Relaxed structures from a DFT study of a regular In-O bond near the interface of amorphous Al2O3 on amorphous In3GaZn2O8

They can include metastable forms and reference structures, such as a clean host or a free molecule. Learned potentials proposed many of the starting structures, and made any amorphous part.

A reaction's end (Al52FGa10HIn30O158Zn20), relaxed in HSE06:
272
Lattice="11 0 0 0 11 0 0 0 26.1985" pbc="T T T"
O 0.33 10.056 0.214
O 7.53 9.455 0.253
In 8.237 3.517 0.401
In 2.567 3.757 0.65
O 5.525 7.172 0.605
Zn 6.914 0.224 0.78
Zn 3.571 0.35 0.762
O 9.246 5.165 1.011
Ga 5.732 5.287 1.041
O 5.971 3.184 1.14
In 3.464 7.462 1.101
O 1.316 7.703 1.14
In 9.38 9.085 1.088
O 3.859 5.221 1.41
In 0.111 5.995 1.44
Zn 0.061 2.43 1.636
O 9.188 2.261 1.71
O 3.259 9.677 1.734
O 3.277 2.052 1.898
Zn 1.321 9.694 1.974
O 1.041 4.004 2.3
O 5.86 0.127 2.415
O 9.515 7.476 2.399
O 0.869 0.793 2.596
O 8.878 10.499 2.581
O 6.545 5.662 2.728
Zn 8.481 5.744 2.711
In 5.333 2.118 2.781
O 3.965 7.255 3.153
Zn 4.105 5.164 3.41
Ga 10.337 0.074 3.535
Ga 2.345 1.572 3.476
Zn 8.886 2.726 3.537
In 4.291 9.498 3.539
O 0.616 6.529 3.641
O 0.255 9.428 3.673
O 7.162 1.975 3.933
O 9.456 4.512 4.019
Ga 10.227 7.726 4.139
In 7.268 10.722 4.134
O 3.61 0.443 4.246
O 4.714 3.505 4.183
O 6.146 8.958 4.187
Zn 2.37 7.133 4.323
In 0.653 4.493 4.377
In 6.4 6.914 4.527
O 10.043 1.495 4.615
O 1.775 2.622 4.885
O 2.691 5.296 4.865
O 8.516 7.168 4.934
O 3.003 8.783 5.157
Zn 1.191 9.41 5.446
In 6.325 2.896 5.609
O 6.821 5 5.645
O 8.823 10.2 5.563
Zn 4.346 0.548 6.031
O 6.367 0.518 5.991
In 8.93 5.016 6.031
O 10.8 8.073 5.968
In 3.16 3.895 6.217
O 5.262 7.014 6.295
O 0.06 4.935 6.351
In 9.146 1.072 6.47
Zn 1.168 1.613 6.489
O 4.549 2.416 6.637
O 8.126 2.98 6.753
In 8.802 8.429 6.765
O 1.211 10.705 6.83
In 3.983 8.36 7.073
Zn 5.897 5.496 7.31
Zn 0.231 6.596 7.375
O 10.615 1.995 7.509
O 9.083 6.453 7.584
O 4.34 10.376 7.641
O 2.15 2.835 7.741
O 1.983 7.988 7.697
O 7.201 8.848 8.03
In 6.451 10.829 8.023
O 4.197 4.736 8.094
Ga 0.985 9.539 8.208
O 8.369 0.625 8.393
In 4.022 2.549 8.72
O 10.197 9.352 8.801
O 5.98 1.74 8.943
In 7.832 2.787 8.863
O 6.847 4.805 8.939
In 0.398 3.006 9.068
O 4.434 8.057 9.238
Zn 8.66 5.609 9.26
O 0.373 6.806 9.405
Zn 2.313 7.376 9.57
O 9.504 3.87 9.742
In 6.572 8.189 9.905
O 1.833 9.678 9.853
In 3.953 10.1 9.865
In 4.907 5.182 10.041
In 9.368 0.061 10.113
O 3.302 1.101 10.083
Ga 10.217 8.012 10.176
O 6.06 10.216 10.282
O 10.895 1.372 10.411
O 1.87 3.57 10.407
O 8.528 7.226 10.423
Zn 1.505 0.412 10.713
O 4.679 3.258 10.728
Zn 6.066 1.67 10.942
O 8.06 1.688 10.892
O 3.152 6.296 10.979
O 5.995 6.521 11.157
O 9.979 9.435 11.504
Ga 3.11 2.579 11.576
In 1.571 5.095 11.771
In 9.347 2.995 11.876
F 0.442 6.903 11.912
O 3.724 9.528 12.004
Zn 7.883 6.391 12.145
In 4.426 7.479 12.259
O 2.129 1.189 12.405
O 10.898 4.165 12.597
O 7.992 4.525 12.607
O 5.316 1.242 12.674
O 6.185 8.531 12.723
Zn 5.582 10.349 12.671
O 2.936 3.95 12.853
H 0.676 7.625 13.018
O 10.035 1.425 13.316
Ga 9.82 8.973 13.285
O 8.644 7.585 13.538
Ga 0.843 1.371 13.663
In 2.585 9.541 13.701
O 0.587 8.241 13.833
O 3.35 7.564 13.999
Ga 5.892 2.024 14.216
O 5.674 3.87 14.23
Al 0.031 4.2 14.338
Al 7.513 4.197 14.275
Zn 3.816 4.382 14.421
O 7.696 2.403 14.478
In 7.051 8.507 14.602
O 1.27 10.833 14.601
O 1.168 5.469 14.722
O 6.348 10.482 14.654
O 0.91 2.768 14.826
O 9.441 9.929 14.825
O 9.442 4.495 15.065
In 9.131 1.091 15.225
Al 0.739 7.065 15.24
O 7.245 5.666 15.371
O 3.128 9.425 15.744
O 5.223 1.569 15.937
O 3.982 5.777 15.863
Al 3.648 7.653 15.88
O 5.585 7.658 15.934
Al 8.916 5.933 15.996
O 10.137 7.248 15.956
Al 6.133 0.06 16.287
O 2.966 3.515 16.288
Al 9.694 8.979 16.344
Al 1.812 10.477 16.318
Al 5.709 5.826 16.389
O 1.95 7.077 16.454
Al 1.192 2.6 16.606
Al 2.247 5.21 16.563
O 8.006 8.501 16.615
O 10.335 2.021 16.743
O 7.815 0.392 16.79
O 2.046 1.099 16.892
Al 4.485 2.855 16.974
O 0.259 9.682 16.951
O 0.552 4.274 17.089
O 5.678 4.174 17.228
Al 9.732 3.555 17.432
O 5.477 9.85 17.387
Al 6.472 8.258 17.502
O 8.843 5.138 17.569
O 7.985 2.873 17.846
O 3.928 7.751 17.896
O 6.584 6.398 17.954
Al 7.209 4.446 18.124
O 2.557 10.219 18.223
Al 7.883 1.214 18.353
O 2.485 5.293 18.359
Al 4.079 9.411 18.359
O 4.167 2.012 18.466
Al 2.507 1.106 18.732
Al 0.803 9.599 18.698
O 1.383 2.557 18.76
Al 2.675 6.95 18.866
Al 1.072 4.379 19.047
O 6.435 0.604 19.173
O 10.146 3.476 19.216
O 1.298 7.987 19.181
O 6.769 8.541 19.251
O 10.118 9.09 19.282
O 9.296 0.87 19.368
Al 10.847 1.844 19.539
O 10.996 5.747 19.451
O 0.765 0.205 19.556
Al 7.167 6.809 19.691
O 7.442 4.756 19.875
Al 10.626 7.431 19.914
Al 5.042 1.554 19.979
Al 9.388 5.041 19.951
O 8.88 6.812 20.019
O 4.49 9.391 20.144
Al 6.335 10.002 20.301
Al 9.44 10.349 20.273
O 3.308 0.889 20.41
O 3.393 6.779 20.492
O 1.813 4.303 20.864
O 5.89 6.41 20.878
O 5.87 2.852 20.972
O 7.93 10.215 21.071
O 0.421 1.907 21.264
Al 6.087 4.656 21.327
Al 4.771 7.779 21.268
O 5.527 0.39 21.392
Al 0.919 0.196 21.472
O 2.038 9.828 21.549
Al 3.753 10.495 21.487
O 9.785 4.653 21.635
Al 2.899 5.509 21.598
O 0.086 7.444 21.631
O 10.374 10.416 21.741
O 6.11 8.813 21.955
Al 1.338 3.113 22.075
O 4.313 4.593 22.201
Al 6.467 1.699 22.308
Al 1.648 8.156 22.38
Al 0.055 5.766 22.518
O 3.574 8.253 22.568
O 8.127 2.3 22.694
Al 7.499 9.584 22.657
O 7.134 4.859 22.836
O 1.835 6.301 22.762
O 2.721 2.43 23.006
Al 8.775 4.106 22.982
O 0.592 4.052 23.323
O 3.93 10.919 23.291
O 0.976 0.424 23.426
Al 10.4 9.995 23.434
Al 4.101 3.417 23.512
O 8.923 8.906 23.467
O 6.979 0.091 23.561
O 5.541 2.397 23.687
O 9.768 5.893 23.769
Al 2.605 0.873 23.872
O 0.699 8.806 23.857
O 4.952 6.43 24.096
Al 6.5 5.763 24.24
Al 4.09 7.899 24.202
Al 8.514 1.516 24.26
Al 5.364 10.803 24.335
Al 9.195 7.387 24.416
O 9.793 0.319 24.565
O 9.308 3.356 24.598
O 7.5 7.12 24.832
O 5.336 9.098 24.798
Al 0.043 3.826 24.963
O 3.975 3.393 25.295
O 2.772 8.043 25.344
Al 0.492 0.592 25.363
O 2.308 0.617 25.544
O 7.427 1.789 25.647
Al 5.649 2.581 25.589
O 6.567 4.62 25.589
Al 0.972 8.404 25.624
O 5.151 0.757 25.82
O 10.211 7.788 25.787
Al 6.495 8.213 25.812
O 0.407 2.309 25.862
O 0.997 4.915 25.973

A reaction's end (Al52FGa10HIn30O158Zn20), relaxed in HSE06:
272
Lattice="11 0 0 0 11 0 0 0 26.1985" pbc="T T T"
O 7.539 9.47 0.247
O 0.331 10.066 0.213
In 8.237 3.531 0.41
O 5.528 7.186 0.606
In 2.577 3.76 0.66
Zn 6.935 0.233 0.804
Zn 3.595 0.35 0.773
O 9.243 5.174 1.032
Ga 5.736 5.305 1.048
O 5.989 3.199 1.141
In 3.463 7.469 1.101
O 1.312 7.715 1.142
In 9.38 9.093 1.089
O 3.865 5.23 1.412
In 0.102 6.014 1.438
Zn 0.055 2.432 1.631
O 9.184 2.267 1.719
O 3.261 9.681 1.74
O 3.287 2.052 1.908
Zn 1.326 9.711 1.966
O 1.047 3.99 2.293
O 5.853 0.129 2.422
O 9.469 7.491 2.409
O 0.864 0.803 2.582
O 8.852 10.51 2.575
O 6.529 5.675 2.748
Zn 8.465 5.741 2.73
In 5.346 2.124 2.772
O 3.926 7.266 3.152
Zn 4.116 5.179 3.42
Ga 10.324 0.091 3.502
Ga 2.341 1.569 3.478
Zn 8.871 2.715 3.55
O 0.574 6.518 3.621
O 0.234 9.441 3.643
In 4.264 9.476 3.562
O 7.154 1.962 3.952
O 9.437 4.501 4.033
Ga 10.191 7.732 4.133
O 4.728 3.512 4.163
O 6.124 8.946 4.2
In 7.247 10.71 4.158
O 3.557 0.404 4.264
In 0.64 4.467 4.339
Zn 2.325 7.121 4.302
O 10.028 1.476 4.618
In 6.408 6.915 4.574
O 2.67 5.286 4.843
O 1.759 2.602 4.892
O 8.514 7.146 4.983
O 2.944 8.759 5.175
Zn 1.155 9.461 5.409
In 6.293 2.909 5.604
O 8.785 10.176 5.598
O 6.829 5.012 5.686
O 10.799 8.088 5.92
O 6.314 0.51 5.996
Zn 4.305 0.553 6.039
In 8.943 4.997 6.054
In 3.073 3.915 6.248
O 0.099 4.895 6.318
O 5.157 6.966 6.271
In 9.13 1.049 6.478
Zn 1.135 1.6 6.508
O 4.499 2.441 6.614
O 8.089 2.952 6.745
In 8.842 8.416 6.844
O 1.125 10.679 6.857
In 3.895 8.321 7.073
Zn 0.322 6.586 7.221
Zn 5.825 5.486 7.316
O 10.57 2.05 7.476
O 9.251 6.418 7.624
O 4.273 10.341 7.62
O 1.847 7.862 7.72
O 2.104 2.821 7.766
O 7.127 8.763 7.979
In 6.407 10.773 8
O 4.118 4.746 8.107
Ga 0.904 9.47 8.201
O 8.333 0.557 8.39
In 3.997 2.558 8.696
In 7.768 2.751 8.841
O 10.155 9.148 8.781
O 5.92 1.724 8.942
O 6.767 4.791 8.923
In 0.338 2.999 9.092
Zn 8.569 5.582 9.233
O 4.321 8.028 9.224
Zn 2.364 7.432 9.64
O 9.409 3.837 9.702
O 1.804 9.649 9.815
O 0.525 6.697 9.851
In 6.527 8.169 9.893
In 3.905 10.127 9.86
O 3.212 1.125 10.029
In 9.266 0.001 10.15
In 4.793 5.216 10.061
O 6.003 10.193 10.171
O 10.82 1.308 10.329
Ga 10.178 7.917 10.312
O 1.757 3.749 10.422
O 8.429 7.202 10.359
Zn 1.431 0.373 10.668
O 4.556 3.287 10.743
O 7.955 1.636 10.868
Zn 5.958 1.667 10.937
O 3.085 6.291 11.127
O 5.93 6.535 11.144
Ga 2.922 2.67 11.463
O 9.874 9.447 11.476
In 1.141 5.444 11.599
In 9.201 2.947 11.832
O 3.654 9.56 12.016
Zn 7.934 6.405 12.142
F 10.473 6.918 12.054
O 2.001 1.278 12.301
In 4.421 7.525 12.274
O 10.834 3.998 12.383
O 7.947 4.529 12.567
O 5.295 1.255 12.685
O 6.163 8.61 12.698
Zn 5.471 10.376 12.772
O 2.886 3.835 13.015
Ga 9.913 8.815 13.247
O 9.966 1.438 13.308
Ga 0.758 1.381 13.602
H 2.194 3.468 13.606
O 8.562 7.579 13.588
In 2.454 9.47 13.702
O 0.639 8.427 13.836
O 0.989 5.634 13.984
O 3.43 7.54 14.039
Al 10.939 4.261 14.099
Ga 5.88 2.06 14.206
O 5.697 3.91 14.168
Al 7.534 4.225 14.259
Zn 3.96 4.609 14.387
O 7.681 2.426 14.477
O 0.987 2.918 14.64
In 7.065 8.582 14.591
O 1.349 10.987 14.617
O 6.323 10.527 14.685
O 9.419 9.913 14.759
Al 0.777 7.054 14.932
O 9.433 4.542 14.95
In 9.086 1.045 15.194
O 7.257 5.676 15.368
O 10.217 7.236 15.826
O 3.062 9.403 15.755
O 5.229 1.614 15.937
O 4.067 5.792 15.939
Al 8.953 5.984 15.914
Al 3.638 7.654 15.885
O 5.626 7.709 15.972
O 1.925 6.875 16.226
Al 9.783 8.955 16.238
Al 6.121 0.104 16.314
O 3.009 3.548 16.268
Al 1.814 10.544 16.312
Al 1.219 2.664 16.43
Al 5.787 5.887 16.427
O 10.382 2.11 16.583
O 8.096 8.496 16.615
Al 2.367 5.197 16.714
O 7.808 0.42 16.8
O 2.023 1.182 16.909
O 0.268 9.733 16.948
Al 4.53 2.9 16.976
O 0.654 4.307 17.025
O 5.735 4.203 17.241
Al 9.785 3.581 17.395
O 5.489 9.872 17.407
O 8.896 5.159 17.489
Al 6.565 8.314 17.496
O 8.05 2.895 17.835
O 3.832 7.771 17.876
O 6.641 6.438 17.972
Al 7.282 4.471 18.106
O 2.572 10.29 18.221
Al 4.07 9.427 18.345
Al 7.908 1.246 18.356
O 4.193 2.064 18.468
O 2.533 5.318 18.465
Al 2.526 1.172 18.734
Al 0.807 9.644 18.689
O 1.424 2.602 18.881
Al 2.689 6.982 18.961
Al 1.097 4.389 19.109
O 6.456 0.643 19.172
O 10.192 3.514 19.185
O 1.312 8.025 19.169
O 6.812 8.577 19.254
O 10.145 9.12 19.311
O 9.326 0.913 19.366
O 0.024 5.776 19.447
O 0.77 0.231 19.587
Al 10.881 1.882 19.578
Al 7.202 6.841 19.696
O 7.494 4.775 19.863
Al 10.65 7.463 19.919
Al 5.062 1.584 19.979
Al 9.422 5.066 19.964
O 8.912 6.834 20.038
O 4.508 9.4 20.138
Al 6.356 10.033 20.293
Al 9.467 10.389 20.277
O 3.34 0.917 20.408
O 3.412 6.812 20.559
O 1.807 4.361 20.933
O 5.915 6.428 20.871
O 5.898 2.876 20.978
O 7.95 10.259 21.068
O 0.414 1.93 21.314
Al 6.119 4.676 21.327
Al 4.806 7.807 21.295
O 5.55 0.41 21.389
Al 0.929 0.215 21.49
Al 3.772 10.519 21.485
O 9.825 4.658 21.639
O 0.138 7.448 21.63
O 2.057 9.856 21.563
Al 2.923 5.539 21.667
O 10.383 10.439 21.76
O 6.143 8.834 21.955
Al 1.346 3.133 22.11
O 4.338 4.606 22.221
Al 6.491 1.717 22.312
Al 1.675 8.185 22.402
Al 0.092 5.782 22.534
O 3.601 8.3 22.584
O 8.148 2.327 22.704
Al 7.525 9.617 22.652
O 7.158 4.885 22.836
O 1.865 6.339 22.828
O 2.734 2.442 23.021
Al 8.803 4.139 22.993
O 3.955 10.946 23.293
O 0.993 0.436 23.448
O 0.612 4.079 23.355
Al 10.41 10.016 23.448
Al 4.12 3.422 23.523
O 8.936 8.925 23.471
O 6.998 0.112 23.562
O 5.561 2.407 23.694
O 9.772 5.912 23.756
Al 2.624 0.882 23.887
O 0.705 8.825 23.867
O 4.968 6.46 24.084
Al 6.511 5.782 24.241
Al 4.101 7.925 24.216
Al 8.531 1.541 24.268
Al 5.385 10.824 24.341
Al 9.202 7.403 24.414
O 9.805 0.34 24.574
O 9.322 3.38 24.613
O 7.51 7.136 24.838
O 5.346 9.12 24.808
Al 0.054 3.839 24.985
O 3.989 3.398 25.304
Al 0.51 0.602 25.367
O 2.778 8.061 25.352
O 2.326 0.623 25.559
Al 5.663 2.589 25.596
O 6.572 4.641 25.592
Al 0.976 8.416 25.629
O 7.44 1.803 25.652
O 5.167 0.771 25.829
O 10.215 7.792 25.793
Al 6.502 8.228 25.816
O 0.426 2.32 25.868
O 1.003 4.931 25.992
